Relaxed crystal structures

Cs4CaNi3F12 (R-3m), relaxed in r2SCAN:
{"group": "R-3m", "cell": {"a": 6.215, "c": 30.033}, "sites": [["Cs", "6c", 0, 0, 0.1307], ["Cs", "6c", 0, 0, 0.2851], ["Ca", "3a", 0, 0, 0], ["Ni", "3b", 0, 0, 0.5], ["Ni", "6c", 0, 0, 0.4103], ["F", "18h", 0.1412, 0.8588, 0.4564], ["F", "18h", 0.1581, 0.8419, 0.6248]]}

CsNiF3 (R-3m), relaxed in r2SCAN:
{"group": "R-3m", "cell": {"a": 6.143, "c": 22.242}, "sites": [["Cs", "3a", 0, 0, 0], ["Cs", "6c", 0, 0, 0.2149], ["Ni", "3b", 0, 0, 0.5], ["Ni", "6c", 0, 0, 0.3794], ["F", "9e", 0.5, 0, 0], ["F", "18h", 0.8582, 0.1418, 0.4404]]}

Ni3Fe2TiO8 (R-3m), relaxed in r2SCAN:
{"group": "R-3m", "cell": {"a": 5.885, "c": 14.315}, "sites": [["Ti", "3a", 0, 0, 0], ["Ni", "9d", 0.5, 0, 0.5], ["Fe", "6c", 0, 0, 0.3711], ["O", "6c", 0, 0, 0.2423], ["O", "18h", 0.1565, 0.8435, 0.0813]]}

NiFe5O8 (R-3m), relaxed in r2SCAN:
{"group": "R-3m", "cell": {"a": 5.878, "c": 14.498}, "sites": [["Ni", "3a", 0, 0, 0], ["Fe", "9d", 0.5, 0, 0.5], ["Fe", "6c", 0, 0, 0.3755], ["O", "6c", 0, 0, 0.2462], ["O", "18h", 0.1599, 0.8401, 0.0864]]}

Ni3MnFe2O8 (R-3m), relaxed in r2SCAN:
{"group": "R-3m", "cell": {"a": 5.813, "c": 14.333}, "sites": [["Mn", "3a", 0, 0, 0], ["Ni", "9d", 0.5, 0, 0.5], ["Fe", "6c", 0, 0, 0.3687], ["O", "6c", 0, 0, 0.2413], ["O", "18h", 0.1535, 0.8465, 0.0791]]}

Ni3Fe2TcO8 (R-3m), relaxed in r2SCAN:
{"group": "R-3m", "cell": {"a": 5.913, "c": 14.397}, "sites": [["Tc", "3a", 0, 0, 0], ["Ni", "9d", 0.5, 0, 0.5], ["Fe", "6c", 0, 0, 0.3691], ["O", "6c", 0, 0, 0.241], ["O", "18h", 0.159, 0.841, 0.0821]]}

Ni3Fe2GeO8 (R-3m), relaxed in r2SCAN:
{"group": "R-3m", "cell": {"a": 5.808, "c": 14.469}, "sites": [["Ge", "3a", 0, 0, 0], ["Ni", "9d", 0.5, 0, 0.5], ["Fe", "6c", 0, 0, 0.3689], ["O", "6c", 0, 0, 0.2426], ["O", "18h", 0.1522, 0.8478, 0.0794]]}

Ni3Fe2SiO8 (R-3m), relaxed in r2SCAN:
{"group": "R-3m", "cell": {"a": 5.739, "c": 14.322}, "sites": [["Si", "3a", 0, 0, 0], ["Ni", "9d", 0.5, 0, 0.5], ["Fe", "6c", 0, 0, 0.369], ["O", "6c", 0, 0, 0.2422], ["O", "18h", 0.1471, 0.8529, 0.0751]]}

MgNi3Co2O8 (R-3m), relaxed in r2SCAN:
{"group": "R-3m", "cell": {"a": 5.757, "c": 14.16}, "sites": [["Mg", "3a", 0, 0, 0], ["Ni", "9d", 0.5, 0, 0.5], ["Co", "6c", 0, 0, 0.3771], ["O", "6c", 0, 0, 0.248], ["O", "18h", 0.1593, 0.8407, 0.0901]]}

NiFe5O6F2 (R-3m), relaxed in r2SCAN:
{"group": "R-3m", "cell": {"a": 5.983, "c": 14.693}, "sites": [["Ni", "3a", 0, 0, 0], ["Fe", "9d", 0.5, 0, 0.5], ["Fe", "6c", 0, 0, 0.4082], ["F", "6c", 0, 0, 0.2586], ["O", "18h", 0.1541, 0.8459, 0.0891]]}

Ni3MnFe2O8 (R-3m), relaxed in r2SCAN+U:
{"group": "R-3m", "cell": {"a": 5.838, "c": 14.484}, "sites": [["Mn", "3a", 0, 0, 0], ["Ni", "9d", 0.5, 0, 0.5], ["Fe", "6c", 0, 0, 0.3681], ["O", "6c", 0, 0, 0.2416], ["O", "18h", 0.1534, 0.8466, 0.0784]]}

Ni3Fe2GeO8 (R-3m), relaxed in r2SCAN+U:
{"group": "R-3m", "cell": {"a": 5.829, "c": 14.566}, "sites": [["Ge", "3a", 0, 0, 0], ["Ni", "9d", 0.5, 0, 0.5], ["Fe", "6c", 0, 0, 0.3687], ["O", "6c", 0, 0, 0.2429], ["O", "18h", 0.1523, 0.8477, 0.0785]]}

Ni3MnFe2O8 (R3m), relaxed in r2SCAN:
{"group": "R3m", "cell": {"a": 5.859, "c": 14.159}, "sites": [["Fe", "3a", 0, 0, 0], ["Ni", "9b", 0.5018, 0.4982, 0.4968], ["Fe", "3a", 0, 0, 0.3715], ["Mn", "3a", 0, 0, 0.6227], ["O", "3a", 0, 0, 0.2407], ["O", "3a", 0, 0, 0.7484], ["O", "9b", 0.1594, 0.8406, 0.0811], ["O", "9b", 0.8376, 0.1624, 0.9142]]}

Ni3MnFe2O8 (Cm), relaxed in r2SCAN:
{"group": "Im", "cell": {"a": 5.86, "b": 5.931, "c": 8.134, "beta": 89.46}, "sites": [["Fe", "2a", 0, 0, 0.125], ["Ni", "2a", 0.5134, 0, 0.3789], ["Ni", "4b", 0.0094, 0.2483, 0.5062], ["Mn", "2a", 0.2579, 0, 0.755], ["Fe", "2a", 0.7586, 0, 0.7512], ["O", "4b", 1.0012, 0.2706, 0.2551], ["O", "4b", 0.0244, 0.2197, 0.7573], ["O", "2a", 0.2698, 0, 0.9931], ["O", "2a", 0.7427, 0, 0.998], ["O", "2a", 0.2495, 0, 0.5233], ["O", "2a", 0.7773, 0, 0.5137]]}
